Relaxed surfaces of TeSeBe2 (Cmmm)

Miller indices refer to the conventional cell with roughly a = 9.7 Å, b = 8.9 Å, c = 3.8 Å. A slab's termination, or an adsorbate's site, needn't be the most stable one. Unless it was free, the lattice is the bulk crystal's, which may come from another functional.

A (110) slab (8 Be, 4 Se and 4 Te atoms), relaxed in r2SCAN+rVV10:
16
Lattice="3.8381 0 0 0 6.5524 0 0 0 24.9578" pbc="T T F"
Te 0 1.437 7.075
Be 0 5.759 7.726
Se 1.919 4.668 7.936
Be 1.919 2.332 8.178
Be 1.919 4.513 10.218
Se 1.919 2.296 10.446
Te 0 5.574 11.196
Be 0 1.501 11.28
Be 0 5.754 13.678
Te 0 1.68 13.761
Se 1.919 4.959 14.511
Be 1.919 2.742 14.74
Be 1.919 4.922 16.78
Se 1.919 2.586 17.022
Be 0 1.495 17.231
Te 0 5.818 17.883

A (110) slab (8 Be, 4 Se and 4 Te atoms), relaxed in r2SCAN+rVV10:
16
Lattice="3.8381 0 0 0 6.5524 0 0 0 25.3096" pbc="T T F"
Se 1.919 2.158 7.191
Be 1.919 4.182 7.726
Be 0 1.507 8.138
Te 0 5.479 8.098
Te 0 1.702 10.63
Be 0 5.802 10.598
Se 1.919 4.978 11.432
Be 1.919 2.724 11.626
Be 1.919 4.881 13.684
Se 1.919 2.627 13.878
Be 0 1.803 14.712
Te 0 5.904 14.68
Te 0 2.126 17.212
Be 0 6.098 17.172
Be 1.919 3.423 17.584
Se 1.919 5.447 18.119

A (331) slab (24 Be, 12 Se and 12 Te atoms), relaxed in r2SCAN+rVV10:
48
Lattice="6.5524 0 0 0.351 13.2435 0 0 0 24.0532" pbc="T T F"
Te 1.4 10.484 6.993
Se 1.885 4.031 7.165
Te 5.216 6.124 7.191
Se 4.625 12.834 7.281
Be 5.735 11.034 7.637
Be 3.936 4.242 7.712
Be 2.571 12.391 7.725
Be 0.904 5.796 7.895
Te 1.02 0.713 9.036
Be 5.069 0.681 9.024
Be 2.05 2.906 9.079
Be 4.184 7.172 9.105
Se 1.916 7.339 9.074
Be 1.094 9.444 9.217
Se 4.308 2.802 9.308
Te 5.164 9.392 9.311
Te 1.028 4.049 10.942
Be 5.108 4.055 10.985
Be 2.074 6.221 11.035
Se 1.902 10.664 10.957
Se 4.316 6.142 11.14
Be 4.151 10.569 11.145
Te 5.173 12.741 11.208
Be 1.092 12.756 11.205
Te 1.028 7.386 12.845
Be 5.109 7.371 12.848
Se 1.534 0.741 12.914
Be 2.051 9.557 12.908
Be 3.777 0.662 13.019
Be 0.742 2.827 13.069
Te 4.822 2.834 13.111
Se 4.3 9.463 13.096
Se 1.543 4.08 14.745
Te 1.037 10.734 14.742
Be 5.107 10.682 14.836
Be 2.018 12.955 14.948
Be 3.8 3.976 14.974
Be 0.781 6.201 15.029
Te 4.831 6.17 15.017
Se 4.285 12.787 14.979
Be 4.946 1.087 16.158
Be 1.914 2.64 16.341
Be 3.63 7.736 16.328
Be 0.466 9.092 16.416
Se 1.576 7.293 16.772
Te 0.635 0.759 16.863
Se 3.965 2.852 16.888
Te 4.802 9.643 17.06

A (001) slab (12 Be, 6 Se and 6 Te atoms), relaxed in r2SCAN+rVV10 with the first 8 atoms held:
24
Lattice="6.5524 0 0 -0.351 6.543 0 0 0 23.8553" pbc="T T F"
Se 1.934 2.041 10.968
Be 4.175 2.253 10.968
Be 2.026 4.29 10.968
Se 4.267 4.502 10.968
Be 1.132 1.194 12.887
Te 5.212 1.27 12.887
Te 0.989 5.273 12.887
Be 5.07 5.349 12.887
Se 1.909 2.014 7.098
Se 4.292 4.529 7.098
Be 3.954 2.462 7.504
Be 2.247 4.081 7.504
Be 1.176 1.24 9.024
Te 5.243 1.241 9.031
Te 0.959 5.302 9.031
Be 5.026 5.303 9.024
Se 1.952 2.06 14.778
Se 4.249 4.483 14.778
Be 4.228 2.203 14.89
Be 1.973 4.34 14.89
Be 0.86 0.907 16.259
Be 5.341 5.635 16.259
Te 5.176 1.305 16.922
Te 1.026 5.238 16.922

A (221) slab (20 Be, 10 Se and 10 Te atoms), relaxed in r2SCAN+rVV10:
40
Lattice="6.5524 0 0 0.351 10.0864 0 0 0 26.0919" pbc="T T F"
Se 1.92 0.136 7.162
Te 5.248 2.192 7.573
Be 3.961 0.26 7.757
Te 1.405 6.524 8.129
Be 0.939 1.74 8.193
Be 2.298 8.678 8.783
Be 5.787 6.842 8.879
Se 4.601 8.647 9.102
Be 4.209 2.871 9.643
Se 1.948 3.072 9.601
Be 1.139 5.127 10.133
Te 5.205 4.999 10.286
Te 1.354 9.555 10.845
Be 5.438 9.566 10.974
Be 2.049 1.598 11.31
Se 4.286 1.495 11.465
Se 1.937 5.976 12.079
Be 4.172 5.833 12.294
Be 1.133 7.963 12.73
Te 5.215 7.932 12.806
Te 0.987 2.429 13.286
Be 5.068 2.398 13.362
Be 2.03 4.527 13.798
Se 4.264 4.385 14.013
Se 1.916 8.865 14.626
Be 4.153 8.763 14.782
Be 0.763 0.795 15.118
Te 4.847 0.805 15.246
Te 0.997 5.362 15.806
Be 5.062 5.233 15.959
Be 1.993 7.49 16.449
Se 4.253 7.288 16.491
Se 1.6 1.714 16.99
Be 0.414 3.519 17.213
Be 3.904 1.682 17.308
Be 5.262 8.621 17.899
Te 4.796 3.836 17.963
Be 1.89 0.014 18.335
Te 0.953 8.169 18.519
Se 3.931 0.138 18.93
